Relaxed structures from a DFT study of the reaction GeH4(g) → GeH3* + H* (dissociative adsorption) at two bonded surface atoms (bare Si and bare Si) on otherwise H-covered Si(110)

They can include metastable forms and reference structures, such as a clean host or a free molecule. Learned potentials proposed many of the starting structures, and made any amorphous part.

A slab (GeH26Si60), relaxed in r2SCAN+rVV10 with the first 24 atoms held:
87
Lattice="11.5311 0 0 0 10.8716 0 0 0 27.5" pbc="T T F"
H 0 0.499 6
H 3.844 0.499 6
H 7.687 0.499 6
H 1.922 3.578 6
H 5.766 3.578 6
H 9.609 3.578 6
H 0 5.934 6
H 3.844 5.934 6
H 7.687 5.934 6
H 1.922 9.014 6
H 5.766 9.014 6
H 9.609 9.014 6
Si 0 1.359 7.217
Si 3.844 1.359 7.217
Si 7.687 1.359 7.217
Si 1.922 2.718 7.217
Si 5.766 2.718 7.217
Si 9.609 2.718 7.217
Si 0 6.795 7.217
Si 3.844 6.795 7.217
Si 7.687 6.795 7.217
Si 1.922 8.154 7.217
Si 5.766 8.154 7.217
Si 9.609 8.154 7.217
Si 0 -0.001 9.13
Si 3.842 0.003 9.136
Si 1.923 4.073 9.13
Si 5.765 4.083 9.126
Si 9.612 4.079 9.13
Si 0.006 5.437 9.132
Si 3.84 5.436 9.129
Si 7.689 5.436 9.131
Si 1.922 9.515 9.13
Si 5.761 9.514 9.13
Si 9.61 9.513 9.129
Si 7.686 10.868 9.125
Si 7.688 1.357 11.041
Si 1.928 2.715 11.047
Si 5.755 2.704 11.034
Si 9.613 2.712 11.044
Si 3.836 6.803 11.042
Si 7.682 6.799 11.047
Si 9.613 8.146 11.042
Si 3.839 1.339 11.076
Si 0.006 1.356 11.05
Si 0.008 6.797 11.053
Si 1.924 8.173 11.06
Si 5.758 8.158 11.051
Si 5.748 4.109 12.939
Si 7.694 10.836 12.936
Si 0.01 0.003 12.976
Si 1.916 4.053 12.977
Si 9.61 4.075 12.959
Si 0.006 5.428 12.966
Si 3.814 5.443 12.958
Si 7.694 5.433 12.965
Si 1.951 9.538 12.986
Si 5.749 9.515 12.972
Si 9.63 9.504 12.958
Si 3.868 0.06 13.06
Si 5.598 2.435 14.57
Si 7.668 1.353 14.829
Si 0.009 1.384 14.879
Si 1.991 2.657 14.863
Si 9.593 2.706 14.864
Si 0.007 6.797 14.874
Si 3.843 6.808 14.871
Si 7.694 6.806 14.868
Si 5.771 8.144 14.882
Si 9.619 8.143 14.871
Si 1.921 8.153 14.886
Si 3.786 1.134 15.195
H 5.791 3.716 15.888
H 7.6 0.5 16.055
H 11.518 0.503 16.088
H 1.918 3.565 16.055
H 9.55 3.572 16.085
H 0.004 5.929 16.092
H 3.842 5.921 16.08
H 7.709 5.928 16.081
H 1.913 9 16.117
H 5.779 9 16.107
H 9.609 9.017 16.085
Ge 5.55 3.647 17.463
H 4.058 3.467 17.641
H 6.363 2.464 17.95
H 6.071 4.979 17.979

A slab (GeH26Si60), relaxed in r2SCAN+rVV10 with the first 24 atoms held:
87
Lattice="11.5311 0 0 0 10.8716 0 0 0 27.5" pbc="T T F"
H 0 0.499 6
H 3.844 0.499 6
H 7.687 0.499 6
H 1.922 3.578 6
H 5.766 3.578 6
H 9.609 3.578 6
H 0 5.934 6
H 3.844 5.934 6
H 7.687 5.934 6
H 1.922 9.014 6
H 5.766 9.014 6
H 9.609 9.014 6
Si 0 1.359 7.217
Si 3.844 1.359 7.217
Si 7.687 1.359 7.217
Si 1.922 2.718 7.217
Si 5.766 2.718 7.217
Si 9.609 2.718 7.217
Si 0 6.795 7.217
Si 3.844 6.795 7.217
Si 7.687 6.795 7.217
Si 1.922 8.154 7.217
Si 5.766 8.154 7.217
Si 9.609 8.154 7.217
Si 0 -0.001 9.13
Si 3.842 0.004 9.137
Si 1.923 4.073 9.13
Si 5.765 4.083 9.126
Si 9.612 4.079 9.13
Si 0.006 5.436 9.132
Si 3.84 5.436 9.129
Si 7.689 5.436 9.131
Si 1.922 9.515 9.13
Si 5.761 9.514 9.13
Si 9.61 9.513 9.129
Si 7.685 10.868 9.125
Si 7.688 1.357 11.041
Si 1.928 2.715 11.048
Si 5.756 2.705 11.034
Si 9.613 2.712 11.044
Si 3.836 6.803 11.042
Si 7.682 6.799 11.047
Si 9.613 8.146 11.042
Si 3.839 1.34 11.077
Si 0.006 1.356 11.05
Si 0.008 6.797 11.052
Si 1.924 8.172 11.06
Si 5.758 8.158 11.051
Si 5.748 4.109 12.94
Si 7.695 10.836 12.936
Si 0.01 0.004 12.976
Si 1.915 4.054 12.978
Si 9.609 4.076 12.959
Si 0.006 5.429 12.967
Si 3.814 5.443 12.958
Si 7.693 5.434 12.965
Si 1.951 9.538 12.985
Si 5.749 9.516 12.972
Si 9.63 9.503 12.958
Si 3.866 0.06 13.059
Si 5.598 2.436 14.572
Si 7.669 1.353 14.829
Si 0.008 1.384 14.879
Si 1.991 2.657 14.863
Si 9.592 2.706 14.865
Si 0.007 6.798 14.875
Si 3.844 6.809 14.871
Si 7.694 6.806 14.868
Si 5.771 8.146 14.881
Si 9.619 8.143 14.872
Si 1.921 8.153 14.886
Si 3.786 1.134 15.194
H 5.801 3.706 15.896
H 7.599 0.501 16.056
H 11.514 0.502 16.088
H 1.919 3.565 16.055
H 9.549 3.572 16.085
H 0.004 5.929 16.093
H 3.845 5.922 16.081
H 7.707 5.929 16.082
H 1.914 9 16.117
H 5.78 9.001 16.106
H 9.609 9.018 16.085
Ge 5.541 3.616 17.467
H 4.041 3.504 17.628
H 6.297 2.389 17.936
H 6.12 4.915 18.008
